Relaxed structures: ZrNb3Al2C2

In ZrNb3Al2C2, every Nb atom was replaced by Hf or Ta. Each began in the structure of ZrNb3Al2C2, and the atoms and the lattice relaxed within its symmetry.

ZrNb3Al2C2 (P3m1), relaxed in vdW-DF2 (VASP):
{"group": "P3m1", "cell": {"a": 3.221, "c": 14.227}, "sites": [["Al", "1a", 0, 0, 0.6612], ["Al", "1b", "1/3", "2/3", 0.1715], ["C", "1c", "2/3", "1/3", 0.4164], ["C", "1c", "2/3", "1/3", 0.9055], ["Nb", "1a", 0, 0, 0.3289], ["Nb", "1b", "1/3", "2/3", 0.5047], ["Nb", "1b", "1/3", "2/3", 0.8185], ["Zr", "1a", 0, 0, 0.0024]]}

ZrNb3Al2C2 (P3m1), relaxed in r2SCAN+rVV10 (VASP):
{"group": "P3m1", "cell": {"a": 3.153, "c": 14.112}, "sites": [["Al", "1a", 0, 0, 0.6614], ["Al", "1b", "1/3", "2/3", 0.1711], ["C", "1c", "2/3", "1/3", 0.4164], ["C", "1c", "2/3", "1/3", 0.9061], ["Nb", "1a", 0, 0, 0.3286], ["Nb", "1b", "1/3", "2/3", 0.5049], ["Nb", "1b", "1/3", "2/3", 0.8189], ["Zr", "1a", 0, 0, 0.0016]]}

ZrNb3Al2C2 (P3m1), relaxed in optB88-vdW (CP2K):
{"group": "P3m1", "cell": {"a": 3.167, "c": 14.09}, "sites": [["Al", "1a", 0, 0, 0.6611], ["Al", "1b", "1/3", "2/3", 0.1716], ["C", "1c", "2/3", "1/3", 0.4165], ["C", "1c", "2/3", "1/3", 0.9056], ["Nb", "1a", 0, 0, 0.33], ["Nb", "1b", "1/3", "2/3", 0.5037], ["Nb", "1b", "1/3", "2/3", 0.8192], ["Zr", "1a", 0, 0, 0.0014]]}

ZrHf3Al2C2 (P3m1), relaxed in r2SCAN (our DFT code):
{"group": "P3m1", "cell": {"a": 3.278, "c": 14.404}, "sites": [["Al", "1a", 0, 0, 0.663], ["Al", "1b", "1/3", "2/3", 0.1656], ["C", "1c", "2/3", "1/3", 0.4146], ["C", "1c", "2/3", "1/3", 0.9105], ["Hf", "1a", 0, 0, 0.3281], ["Hf", "1b", "1/3", "2/3", 0.5011], ["Hf", "1b", "1/3", "2/3", 0.8256], ["Zr", "1a", 0, 0, 0.0006]]}

ZrHf3Al2C2 (P3m1), relaxed in PBEsol (our DFT code):
{"group": "P3m1", "cell": {"a": 3.255, "c": 14.345}, "sites": [["Al", "1a", 0, 0, 0.6631], ["Al", "1b", "1/3", "2/3", 0.1653], ["C", "1c", "2/3", "1/3", 0.4145], ["C", "1c", "2/3", "1/3", 0.9109], ["Hf", "1a", 0, 0, 0.3283], ["Hf", "1b", "1/3", "2/3", 0.5008], ["Hf", "1b", "1/3", "2/3", 0.8259], ["Zr", "1a", 0, 0, 0.0002]]}

ZrHf3Al2C2 (P3m1), relaxed in vdW-DF2 (VASP):
{"group": "P3m1", "cell": {"a": 3.347, "c": 14.517}, "sites": [["Al", "1a", 0, 0, 0.663], ["Al", "1b", "1/3", "2/3", 0.1653], ["C", "1c", "2/3", "1/3", 0.4145], ["C", "1c", "2/3", "1/3", 0.9104], ["Hf", "1a", 0, 0, 0.3271], ["Hf", "1b", "1/3", "2/3", 0.502], ["Hf", "1b", "1/3", "2/3", 0.825], ["Zr", "1a", 0, 0, 0.0018]]}

ZrHf3Al2C2 (P3m1), relaxed in r2SCAN+rVV10 (VASP):
{"group": "P3m1", "cell": {"a": 3.269, "c": 14.371}, "sites": [["Al", "1a", 0, 0, 0.6629], ["Al", "1b", "1/3", "2/3", 0.1656], ["C", "1c", "2/3", "1/3", 0.4146], ["C", "1c", "2/3", "1/3", 0.9103], ["Hf", "1a", 0, 0, 0.3281], ["Hf", "1b", "1/3", "2/3", 0.5012], ["Hf", "1b", "1/3", "2/3", 0.8255], ["Zr", "1a", 0, 0, 0.0009]]}

ZrTa3Al2C2 (P3m1), relaxed in vdW-DF2 (VASP):
{"group": "P3m1", "cell": {"a": 3.198, "c": 14.25}, "sites": [["Al", "1a", 0, 0, 0.6615], ["Al", "1b", "1/3", "2/3", 0.1713], ["C", "1c", "2/3", "1/3", 0.4168], ["C", "1c", "2/3", "1/3", 0.9043], ["Ta", "1a", 0, 0, 0.3282], ["Ta", "1b", "1/3", "2/3", 0.506], ["Ta", "1b", "1/3", "2/3", 0.818], ["Zr", "1a", 0, 0, 0.003]]}

ZrTa3Al2C2 (P3m1), relaxed in r2SCAN+rVV10 (VASP):
{"group": "P3m1", "cell": {"a": 3.12, "c": 14.108}, "sites": [["Al", "1a", 0, 0, 0.6615], ["Al", "1b", "1/3", "2/3", 0.1715], ["C", "1c", "2/3", "1/3", 0.4169], ["C", "1c", "2/3", "1/3", 0.9042], ["Ta", "1a", 0, 0, 0.329], ["Ta", "1b", "1/3", "2/3", 0.5054], ["Ta", "1b", "1/3", "2/3", 0.8186], ["Zr", "1a", 0, 0, 0.002]]}

ZrTa3Al2C2 (P3m1), relaxed in optB88-vdW (CP2K):
{"group": "P3m1", "cell": {"a": 3.139, "c": 14.106}, "sites": [["Al", "1a", 0, 0, 0.6614], ["Al", "1b", "1/3", "2/3", 0.1716], ["C", "1c", "2/3", "1/3", 0.4169], ["C", "1c", "2/3", "1/3", 0.904], ["Ta", "1a", 0, 0, 0.3298], ["Ta", "1b", "1/3", "2/3", 0.5047], ["Ta", "1b", "1/3", "2/3", 0.8189], ["Zr", "1a", 0, 0, 0.0019]]}

ZrHf3Al2C2 (P3m1), held on the lattice of ZrNb3Al2C2, relaxed in r2SCAN (our DFT code):
{"group": "P3m1", "cell": {"a": 3.148, "c": 14.134}, "sites": [["Al", "1a", 0, 0, 0.663], ["Al", "1b", "1/3", "2/3", 0.1656], ["C", "1c", "2/3", "1/3", 0.4146], ["C", "1c", "2/3", "1/3", 0.9106], ["Hf", "1a", 0, 0, 0.3256], ["Hf", "1b", "1/3", "2/3", 0.5036], ["Hf", "1b", "1/3", "2/3", 0.823], ["Zr", "1a", 0, 0, 0.0032]]}

ZrHf3Al2C2 (P3m1), held on the lattice of ZrNb3Al2C2, relaxed in PBEsol (our DFT code):
{"group": "P3m1", "cell": {"a": 3.131, "c": 14.046}, "sites": [["Al", "1a", 0, 0, 0.6631], ["Al", "1b", "1/3", "2/3", 0.1653], ["C", "1c", "2/3", "1/3", 0.4145], ["C", "1c", "2/3", "1/3", 0.911], ["Hf", "1a", 0, 0, 0.3255], ["Hf", "1b", "1/3", "2/3", 0.5036], ["Hf", "1b", "1/3", "2/3", 0.8231], ["Zr", "1a", 0, 0, 0.0031]]}

ZrHf3Al2C2 (P3m1), held on the lattice of ZrNb3Al2C2, relaxed in vdW-DF2 (VASP):
{"group": "P3m1", "cell": {"a": 3.221, "c": 14.227}, "sites": [["Al", "1a", 0, 0, 0.6631], ["Al", "1b", "1/3", "2/3", 0.1652], ["C", "1c", "2/3", "1/3", 0.4145], ["C", "1c", "2/3", "1/3", 0.9107], ["Hf", "1a", 0, 0, 0.3243], ["Hf", "1b", "1/3", "2/3", 0.5045], ["Hf", "1b", "1/3", "2/3", 0.8224], ["Zr", "1a", 0, 0, 0.0044]]}

ZrHf3Al2C2 (P3m1), held on the lattice of ZrNb3Al2C2, relaxed in r2SCAN+rVV10 (VASP):
{"group": "P3m1", "cell": {"a": 3.153, "c": 14.111}, "sites": [["Al", "1a", 0, 0, 0.663], ["Al", "1b", "1/3", "2/3", 0.1656], ["C", "1c", "2/3", "1/3", 0.4146], ["C", "1c", "2/3", "1/3", 0.9105], ["Hf", "1a", 0, 0, 0.3257], ["Hf", "1b", "1/3", "2/3", 0.5034], ["Hf", "1b", "1/3", "2/3", 0.8231], ["Zr", "1a", 0, 0, 0.0032]]}
